Relaxed point defects in Tl4Li5Zn2Ag4In5S20 (I-4)

Each is one defect in a periodic cell, named by the atoms that it adds and removes. Nearby atoms may have rearranged, and its site needn't be the most stable one. Unless it was free, the lattice is the bulk crystal's, which may come from another functional.

One Ag vacancy (Ag19In25Li25S100Tl20Zn10), relaxed in r2SCAN+rVV10:
199
Lattice="-5.7841 -11.5681 0 -11.5681 5.7841 0 26.0283 8.6761 -27.7427" pbc="T T T"
Tl 8.676 2.892 -27.734
Tl 14.462 2.894 -27.734
Tl 20.243 2.891 -27.733
Tl 11.57 5.784 -27.735
Tl 17.352 5.784 -27.73
Tl 23.134 5.784 -27.735
Tl 14.461 8.678 -27.733
Tl 20.242 8.674 -27.734
S 15.95 -1.486 -26.215
S 12.97 1.486 -26.215
S 18.751 1.483 -26.213
S 10.173 4.292 -26.214
S 15.955 4.293 -26.207
S 21.735 4.296 -26.211
S 12.969 7.272 -26.211
S 18.749 7.275 -26.207
S 15.953 10.085 -26.213
S 12.963 13.06 -26.214
Li 14.46 0 -24.92
Li 8.68 5.777 -24.923
Li 14.466 5.789 -24.912
Li 20.238 5.779 -24.912
Li 14.456 11.575 -24.923
Zn 17.349 -2.885 -24.833
Zn 11.571 2.885 -24.833
Zn 17.351 2.88 -24.828
Zn 11.568 8.676 -24.831
Zn 17.353 8.688 -24.828
S 12.985 -1.457 -23.782
S 10.155 1.461 -23.793
S 15.936 1.457 -23.782
S 7.197 4.323 -23.793
S 12.982 4.32 -23.795
S 18.764 4.307 -23.784
S 10.153 7.246 -23.796
S 21.722 7.248 -23.795
S 15.94 7.261 -23.784
S 12.983 10.106 -23.796
Tl 14.468 -2.891 -22.281
Ag 11.567 0.006 -22.273
Ag 17.354 -0.006 -22.273
Tl 8.676 2.892 -22.28
Tl 14.452 2.891 -22.281
Ag 11.565 5.784 -22.285
Ag 17.352 5.784 -22.287
Tl 8.667 8.651 -22.272
Tl 14.469 8.701 -22.272
Ag 11.571 11.568 -22.285
S 12.994 -4.325 -20.788
S 10.14 -1.438 -20.767
S 7.204 1.459 -20.794
S 12.985 1.469 -20.773
S 4.367 4.315 -20.773
S 10.148 4.326 -20.794
S 15.926 4.325 -20.788
S 7.212 7.222 -20.767
S 12.994 7.247 -20.799
S 10.142 10.105 -20.799
Li 11.571 -2.883 -19.443
In 2.906 0.004 -19.434
In 14.46 0 -19.432
In 8.706 0.06 -19.387
Li 5.841 2.923 -19.392
Li 11.511 2.861 -19.392
In 8.647 5.724 -19.387
In 14.446 5.78 -19.434
Li 5.781 8.667 -19.443
Li 11.568 8.676 -19.447
S 10.164 -4.341 -18.1
S 7.169 -1.423 -18.121
S 12.952 -1.423 -18.088
S 4.391 1.444 -18.095
S 12.961 4.34 -18.095
S 4.401 7.207 -18.088
S 10.184 7.207 -18.121
S 7.188 10.125 -18.1
S 10.063 1.53 -17.992
S 7.29 4.254 -17.992
Ag 8.649 -2.873 -16.663
In 0 0 -16.669
In 11.518 0.06 -16.702
Ag 2.91 2.919 -16.652
Ag 14.442 2.865 -16.652
In 5.834 5.724 -16.702
Ag 8.703 8.657 -16.663
In 5.843 0.051 -16.633
In 11.509 5.733 -16.633
S 7.308 1.504 -15.34
S 10.044 4.28 -15.34
S 7.202 -4.404 -15.241
S -1.437 -1.399 -15.229
S 4.366 -1.38 -15.241
S 10.129 -1.387 -15.235
S 1.437 1.399 -15.229
S 4.366 4.403 -15.208
S 1.418 7.165 -15.208
S 7.223 7.171 -15.235
In 0.004 -2.907 -13.897
In 5.784 -2.892 -13.897
Li -2.902 0.003 -13.885
Li 2.902 -0.003 -13.885
Li 8.643 0.059 -13.937
In -0.004 2.907 -13.897
In 5.842 2.86 -13.941
In 11.51 2.924 -13.941
Li 8.709 5.725 -13.937
Li 2.892 5.784 -13.884
S 4.282 -4.334 -12.554
S -4.31 -1.462 -12.558
S 7.286 -1.45 -12.554
S 4.31 1.462 -12.558
S 1.493 -1.462 -12.54
S -1.493 1.462 -12.54
S 10.075 1.456 -12.533
S 1.498 4.324 -12.53
S 7.277 4.328 -12.533
S 4.286 7.244 -12.53
Ag 5.78 -5.785 -11.104
In -2.914 -2.885 -11.111
In 2.894 -2.901 -11.105
Ag 0 0 -11.096
Ag 5.789 0.001 -11.104
In -2.894 2.901 -11.105
In 2.914 2.885 -11.111
In 8.676 2.892 -11.103
Ag -0.002 5.787 -11.097
Ag 5.786 5.781 -11.097
S -1.469 -1.495 -9.657
S 4.331 -1.501 -9.656
S -4.331 1.501 -9.656
S 1.469 1.495 -9.657
S -4.33 -4.286 -9.644
S 1.457 -4.286 -9.646
S -7.241 -1.496 -9.645
S 7.241 1.496 -9.645
S -1.457 4.286 -9.646
S 4.33 4.286 -9.644
In -2.892 -5.784 -8.301
In 2.893 -5.784 -8.298
Li -5.786 -2.89 -8.295
Li -0.008 -2.888 -8.306
In -2.896 0.006 -8.304
In 2.896 -0.006 -8.304
Li -5.784 2.892 -8.299
Li 0.008 2.888 -8.306
Li 5.786 2.89 -8.295
In -2.893 5.784 -8.298
S -1.426 -4.32 -6.95
S 1.423 -1.464 -6.956
S -1.423 1.464 -6.956
S 1.426 4.32 -6.95
S 1.425 -7.246 -6.947
S -7.209 -4.322 -6.947
S -4.359 -1.458 -6.95
S -7.21 1.465 -6.948
S 4.359 1.458 -6.95
S -4.358 4.319 -6.948
Ag -2.889 -8.677 -5.465
Ag -8.676 -2.892 -5.463
Ag -2.895 -2.891 -5.465
Ag -8.68 2.894 -5.464
Ag -2.888 2.89 -5.464
Tl -5.783 -5.786 -5.433
Tl -0.001 -5.782 -5.433
Tl -5.785 0.002 -5.432
Tl 0 0 -5.437
Tl -5.783 5.782 -5.432
S -7.215 -7.269 -3.94
S -1.432 -7.268 -3.941
S -10.135 -4.301 -3.941
S -4.352 -4.3 -3.941
S -7.217 -1.483 -3.941
S -1.433 -1.482 -3.944
S -10.137 1.485 -3.94
S -4.35 1.485 -3.941
S 1.433 1.482 -3.944
S -7.218 4.299 -3.941
Zn -5.782 -8.678 -2.895
Zn -11.566 -2.891 -2.895
Zn -5.786 -2.893 -2.895
Zn -0.002 -2.89 -2.895
Zn -5.784 2.892 -2.894
Li -8.675 -5.784 -2.81
Li -2.892 -5.784 -2.809
Li -8.677 0 -2.81
Li -2.893 -0.001 -2.81
Li -8.675 5.785 -2.81
S -10.165 -7.274 -1.519
S -4.381 -7.277 -1.516
S -12.97 -4.292 -1.518
S -7.188 -4.292 -1.515
S -1.403 -4.291 -1.516
S -10.164 -1.492 -1.515
S -4.383 -1.493 -1.518
S -7.187 1.49 -1.519
S -1.403 1.49 -1.519
S -10.165 4.294 -1.519
Tl -8.677 -8.677 0.003
Tl -8.675 2.893 0.003
